Relaxed structures: Fm-3m Na2S(110) on I-42d CuInSe2(110)

3 cells of Na2S(110) on 2 of CuInSe2(110), with [1-1-2] along [1-10]; the film is strained by +3.5% and +3.2% in the plane and −1.9% along its normal. The learned potential PET-MAD placed the film on the substrate, for up to three pairs of terminations. DFT then relaxed up to 6 Å on each side of the interface, with the rest of the substrate held and the rest of the film rigid, and the same atoms of each slab alone.

The interface (22 Cu, 22 In, 48 Na, 24 S and 44 Se atoms), relaxed in r2SCAN+rVV10:
160
Lattice="4.7131 6.689 0 -9.4933 6.689 0 0 0 51.84" pbc="T T F"
Se -6.941 7.616 6.558
Se 0.162 7.616 6.558
Se -2.388 4.078 6.725
Se -4.778 10.767 6.725
In -9.012 6.515 7.43
In -1.908 6.515 7.43
Cu -6.826 9.763 7.447
Cu 0.277 9.763 7.447
Cu -6.184 6.815 8.667
Cu 0.919 6.815 8.667
Se -5.91 4.343 8.771
Se 1.193 4.343 8.771
In -1.187 3.265 8.872
In -3.577 9.954 8.872
Se -3.761 7.378 9.003
Se 3.342 7.378 9.003
Se -7.209 7.451 10.771
Se -0.106 7.451 10.771
In -4.744 3.377 10.894
In 2.359 3.377 10.894
Cu -2.399 6.683 10.878
Cu 4.705 6.683 10.878
Se -2.302 4.273 11.029
Se -4.692 10.962 11.029
Se -1.115 0.937 12.819
Se -3.506 7.626 12.819
Cu -1.195 3.345 12.943
In -5.942 6.689 12.943
In 1.161 6.689 12.943
Cu -3.585 10.034 12.943
Se 1.099 4.08 13.066
Se -1.291 10.769 13.066
Se -2.453 4.08 14.865
Se -4.843 10.769 14.865
In 0 0 14.988
Cu -4.747 3.344 14.988
Cu 2.357 3.344 14.988
In -2.39 6.689 14.988
Se -7.057 7.626 15.112
Se 0.046 7.626 15.112
Se -5.862 4.282 16.91
Se 1.241 4.282 16.91
In -1.195 3.345 17.034
Cu -5.942 6.689 17.034
Cu 1.161 6.689 17.034
In -3.585 10.034 17.034
Se -3.648 7.424 17.158
Se 3.455 7.424 17.158
Se -7.199 7.424 18.956
Se -0.096 7.424 18.956
Cu 0 0 19.08
In -4.747 3.344 19.08
In 2.357 3.344 19.08
Cu -2.39 6.689 19.08
Se -2.31 4.282 19.203
Se -4.701 10.971 19.203
Se -1.115 0.937 21.002
Se -3.506 7.626 21.002
Cu -1.195 3.345 21.125
In -5.942 6.689 21.125
In 1.161 6.689 21.125
Cu -3.585 10.034 21.125
Se 1.099 4.08 21.249
Se -1.291 10.769 21.249
Se -4.995 10.816 22.904
Se -2.388 4.034 23.038
Cu -4.665 3.294 23.115
In -2.367 6.629 23.14
In 4.668 6.713 23.189
Cu 2.224 3.377 23.291
Se 0.07 7.584 23.34
Se -7.111 7.654 23.293
In -3.49 9.978 24.805
Se -5.856 4.333 24.936
Se -3.781 7.433 25.194
In -1.177 3.342 25.265
Se 1.28 4.289 25.324
Cu -6.216 6.711 25.321
Cu 1.032 6.701 25.404
Se 3.435 7.421 25.401
Cu -8.815 6.658 26.482
Cu -2.093 6.609 26.609
Se -4.317 10.991 27.016
Se -2.63 4.346 27.134
In -0.37 10.043 27.211
In -6.707 10.056 27.326
Se -0.08 7.455 27.391
Se -6.88 7.469 27.498
Na -3.718 9.003 29.315
S -1.135 10.578 29.544
Na -3.428 12.284 29.466
Na 0.751 5.55 29.603
Na 1.492 8.839 29.626
Na -3.313 5.396 29.727
Na 0.887 2.16 29.757
S -6.445 10.618 29.756
S -1.158 3.773 30.175
S -3.628 7.302 31.759
Na -1.21 8.839 31.792
Na -5.92 5.58 31.877
Na 3.419 5.576 31.894
S -8.34 7.066 31.878
S 1.108 7.218 31.922
Na -6.053 8.825 31.871
Na -1.228 2.051 32.13
Na -1.208 5.6 32.075
Na 1.135 2.197 34.164
S -1.239 3.849 34.164
Na -3.61 5.501 34.165
Na 1.125 5.501 34.165
Na -3.623 8.886 34.164
Na 1.112 8.886 34.164
S -5.997 10.539 34.164
S -1.261 10.539 34.164
Na -3.633 12.19 34.165
Na -1.232 2.156 36.41
Na -5.98 5.541 36.409
Na -1.244 5.541 36.409
Na 3.491 5.541 36.409
S -8.353 7.194 36.41
S -3.618 7.194 36.41
S 1.118 7.194 36.41
Na -5.989 8.846 36.41
Na -1.254 8.846 36.41
Na 1.135 2.197 38.655
S -1.239 3.849 38.655
Na -3.61 5.501 38.656
Na 1.125 5.501 38.656
Na -3.623 8.886 38.655
Na 1.112 8.886 38.655
S -5.997 10.539 38.655
S -1.261 10.539 38.655
Na -3.633 12.19 38.656
Na -1.232 2.156 40.901
Na -5.98 5.541 40.9
Na -1.244 5.541 40.9
Na 3.491 5.541 40.9
S -8.353 7.194 40.901
S -3.618 7.194 40.901
S 1.118 7.194 40.901
Na -5.989 8.846 40.901
Na -1.254 8.846 40.901
Na 1.133 2.193 43.127
Na -3.613 5.501 43.126
Na 1.122 5.501 43.126
Na -3.625 8.883 43.127
Na 1.111 8.883 43.127
Na -3.636 12.19 43.126
S -1.239 3.849 43.214
S -5.997 10.538 43.214
S -1.262 10.538 43.214
Na -1.233 1.986 45.315
Na -5.984 5.704 45.317
Na -1.248 5.704 45.317
Na 3.487 5.704 45.317
S -8.356 7.193 45.293
S -3.62 7.193 45.293
S 1.115 7.193 45.293
Na -5.99 8.675 45.315
Na -1.255 8.675 45.315

The strained slab of Fm-3m Na2S(110) alone (48 Na and 24 S atoms), relaxed in r2SCAN+rVV10:
72
Lattice="4.7131 6.689 0 -9.4933 6.689 0 0 0 28.8" pbc="T T F"
Na 1.139 2.362 6.615
S -1.23 3.847 6.641
Na -3.6 5.334 6.617
Na 1.135 5.334 6.617
Na -3.619 9.051 6.615
Na 1.117 9.051 6.615
S -5.988 10.536 6.641
S -1.253 10.536 6.641
Na -3.623 12.023 6.617
S -8.349 7.194 8.719
S -3.613 7.194 8.719
S 1.122 7.194 8.719
Na -1.228 2.157 8.807
Na -5.974 5.54 8.804
Na -1.239 5.54 8.804
Na 3.497 5.54 8.804
Na -5.985 8.846 8.807
Na -1.25 8.846 8.807
Na 1.138 2.196 11.031
S -1.235 3.849 11.032
Na -3.607 5.5 11.033
Na 1.129 5.5 11.033
Na -3.62 8.885 11.031
Na 1.116 8.885 11.031
S -5.993 10.538 11.032
S -1.258 10.538 11.032
Na -3.629 12.189 11.033
Na -1.228 2.156 13.278
Na -5.976 5.541 13.277
Na -1.241 5.541 13.277
Na 3.495 5.541 13.277
S -8.35 7.193 13.277
S -3.614 7.193 13.277
S 1.121 7.193 13.277
Na -5.986 8.845 13.278
Na -1.25 8.845 13.278
Na 1.138 2.196 15.522
S -1.235 3.849 15.523
Na -3.607 5.5 15.524
Na 1.129 5.5 15.524
Na -3.62 8.885 15.522
Na 1.116 8.885 15.522
S -5.993 10.538 15.523
S -1.258 10.538 15.523
Na -3.629 12.189 15.524
Na -1.228 2.156 17.769
Na -5.976 5.541 17.768
Na -1.241 5.541 17.768
Na 3.495 5.541 17.768
S -8.35 7.193 17.768
S -3.614 7.193 17.768
S 1.121 7.193 17.768
Na -5.986 8.845 17.769
Na -1.25 8.845 17.769
Na 1.137 2.193 19.994
Na -3.61 5.5 19.994
Na 1.126 5.5 19.994
Na -3.621 8.882 19.994
Na 1.114 8.882 19.994
Na -3.632 12.189 19.994
S -1.236 3.848 20.082
S -5.994 10.537 20.082
S -1.258 10.537 20.082
Na -1.229 1.985 22.183
Na -5.98 5.703 22.185
Na -1.245 5.703 22.185
Na 3.491 5.703 22.185
S -8.352 7.192 22.161
S -3.617 7.192 22.161
S 1.119 7.192 22.161
Na -5.987 8.674 22.183
Na -1.251 8.674 22.183
